Relaxed crystal structures

CaV2O6 (C2/c), relaxed in r2SCAN+U:
{"group": "C2/c", "cell": {"a": 10.575, "b": 9.8, "c": 5.905, "beta": 109.83}, "sites": [["Ca", "4e", 0, 0.8929, 0.25], ["V", "8f", 0.2991, 0.0797, 0.2616], ["O", "8f", 0.1313, 0.067, 0.1531], ["O", "8f", 0.3451, 0.24, 0.2902], ["O", "8f", 0.3605, 0.0033, 0.0463]]}

CaV2O6 (C2/c), relaxed in r2SCAN+U:
{"group": "C2/c", "cell": {"a": 13.144, "b": 9.431, "c": 10.846, "beta": 116.86}, "sites": [["Ca", "4e", 0, 0.0547, 0.25], ["Ca", "4d", 0.25, 0.25, 0.5], ["V", "8f", 0.0084, 0.2693, 0.9703], ["V", "8f", 0.1962, 0.4963, 0.1944], ["O", "8f", 0.1363, 0.3674, 0.0617], ["O", "8f", 0.0886, 0.6237, 0.1686], ["O", "8f", 0.9496, 0.2343, 0.0759], ["O", "8f", 0.0334, 0.1223, 0.9104], ["O", "8f", 0.3027, 0.579, 0.1784], ["O", "8f", 0.2406, 0.4208, 0.3449]]}

Ca2V2O7 (Pnma), relaxed in r2SCAN+U:
{"group": "Pnma", "cell": {"a": 14.632, "b": 8.281, "c": 5.284}, "sites": [["Ca", "8d", 0.1277, 0.9903, 0.3337], ["V", "4c", 0.3205, 0.25, 0.3716], ["V", "4c", 0.5418, 0.25, 0.6302], ["O", "8d", 0.2666, 0.0837, 0.4733], ["O", "4c", 0.3419, 0.25, 0.0571], ["O", "4c", 0.4209, 0.25, 0.5684], ["O", "8d", 0.5545, 0.0793, 0.7972], ["O", "4c", 0.6016, 0.25, 0.3552]]}

Ca2V2O7 (P21/c), relaxed in r2SCAN+U:
{"group": "P2_1/n", "cell": {"a": 5.301, "b": 14.907, "c": 8.21, "beta": 90.12}, "sites": [["Ca", "4e", 0.3374, 0.1573, 1.0086], ["Ca", "4e", 0.3597, 0.1186, 0.5053], ["V", "4e", 0.3786, 0.3331, 0.2684], ["V", "4e", 0.6258, 0.5445, 0.2587], ["O", "4e", 0.4821, 0.2986, 0.0856], ["O", "4e", 0.4765, 0.2585, 0.4088], ["O", "4e", 0.0616, 0.3465, 0.2602], ["O", "4e", 0.5672, 0.4293, 0.3211], ["O", "4e", 0.7754, 0.5369, 0.077], ["O", "4e", 0.8107, 0.5891, 0.3988], ["O", "4e", 0.3488, 0.6017, 0.248]]}

CaV2O6 (Cmme), relaxed in r2SCAN+U:
{"group": "Cmme", "cell": {"a": 14.766, "b": 14.878, "c": 5.064}, "sites": [["Ca", "4a", 0.25, 0, 0], ["Ca", "4c", 0, 0, 0], ["V", "16o", 0.1094, 0.1354, 0.4989], ["O", "8m", 0, 0.1146, 0.3427], ["O", "8n", 0.1111, 0.25, 0.5971], ["O", "16o", 0.1156, 0.0679, 0.7622], ["O", "16o", 0.1868, 0.1126, 0.2826]]}

CaV2O6 (P2/c), relaxed in r2SCAN+U:
{"group": "P2/c", "cell": {"a": 5.022, "b": 10.423, "c": 10.331, "beta": 90}, "sites": [["Ca", "2d", 0.5, 0, 0], ["Ca", "2f", 0.5, 0.2649, 0.25], ["V", "2e", 0, 0.0302, 0.75], ["V", "2e", 0, 0.4751, 0.75], ["V", "4g", -0.0124, 0.2506, 0.5249], ["O", "4g", 0.1487, 0.1245, 0.6251], ["O", "4g", 0.8611, 0.3653, 0.6311], ["O", "4g", 0.743, 0.1759, 0.4423], ["O", "4g", 0.2221, 0.3046, 0.4328], ["O", "4g", 0.7559, 0.9455, 0.6836], ["O", "4g", 0.2326, 0.5637, 0.6854]]}

CaV2O6 (P312), relaxed in r2SCAN+U:
{"group": "P312", "cell": {"a": 6.991, "c": 10.727}, "sites": [["Ca", "1c", "1/3", "2/3", 0], ["Ca", "1e", "2/3", "1/3", 0], ["Ca", "1d", "1/3", "2/3", 0.5], ["V", "6l", 0.2578, 0.9807, 0.2426], ["O", "6l", 0.3962, 0.9878, 0.1123], ["O", "6l", 0.3756, 0.9524, 0.3663], ["O", "6l", 0.2435, 0.2266, 0.2417]]}

Ca3V2O8 (C2/c), relaxed in r2SCAN+U:
{"group": "C2/c", "cell": {"a": 13.049, "b": 5.51, "c": 9.749, "beta": 108.54}, "sites": [["Ca", "4e", 0, 0.3387, 0.25], ["Ca", "8f", 0.2935, 0.2039, 0.3634], ["V", "8f", 0.6061, 0.2763, 0.4599], ["O", "8f", 0.6657, 0.0494, 0.3929], ["O", "8f", 0.6339, 0.564, 0.4114], ["O", "8f", 0.6483, 0.2358, 0.6458], ["O", "8f", 0.4731, 0.2169, 0.3913]]}

Ca2V2O7 (P21/c), relaxed in r2SCAN+U:
{"group": "P2_1/c", "cell": {"a": 5.56, "b": 8.728, "c": 14.189, "beta": 109.18}, "sites": [["Ca", "4e", 0.5153, 0.802, 0.7619], ["Ca", "4e", 0.8411, 0.5859, 0.5917], ["V", "4e", 0.6911, 0.2542, 0.0165], ["V", "4e", 0.9794, 0.5235, 0.1826], ["O", "4e", 0.788, 0.4388, 0.0683], ["O", "4e", -0.0556, 0.1487, 0.0189], ["O", "4e", 0.5447, 0.1455, 0.082], ["O", "4e", 0.4797, 0.2651, 0.9005], ["O", "4e", 0.8283, 0.5205, 0.269], ["O", "4e", 0.2544, 0.4274, 0.2344], ["O", "4e", 0.0769, 0.7028, 0.1716]]}

Ca2V2O7 (P-1), relaxed in r2SCAN+U:
{"group": "P-1", "cell": {"a": 5.543, "b": 8.765, "c": 14.168, "alpha": 92.2, "beta": 108.81, "gamma": 85.62}, "sites": [["Ca", "2i", 0.5352, 0.8196, 0.7636], ["Ca", "2i", 0.8605, 0.5803, 0.6005], ["Ca", "2i", 0.5183, 0.2672, 0.7428], ["Ca", "2i", 0.164, 0.0917, 0.9122], ["V", "2i", 0.6856, 0.249, 0.021], ["V", "2i", 0.9577, 0.5235, 0.1794], ["V", "2i", 0.2984, 0.7551, 0.4849], ["V", "2i", 0.0189, 0.0198, 0.3177], ["O", "2i", 0.7476, 0.4352, 0.0716], ["O", "2i", 0.9603, 0.1453, 0.0328], ["O", "2i", 0.535, 0.1414, 0.0808], ["O", "2i", 0.4905, 0.2495, 0.9025], ["O", "2i", 0.8196, 0.552, 0.2699], ["O", "2i", 0.2183, 0.4077, 0.2316], ["O", "2i", 0.0668, 0.6879, 0.156], ["O", "2i", 0.1819, 0.9426, 0.4369], ["O", "2i", 0.0625, 0.6502, 0.49], ["O", "2i", 0.4317, 0.6501, 0.4092], ["O", "2i", 0.5238, 0.7678, 0.5977], ["O", "2i", 0.1974, -0.0142, 0.2392], ["O", "2i", 0.7442, 0.9348, 0.263], ["O", "2i", 0.9171, 0.205, 0.3168]]}
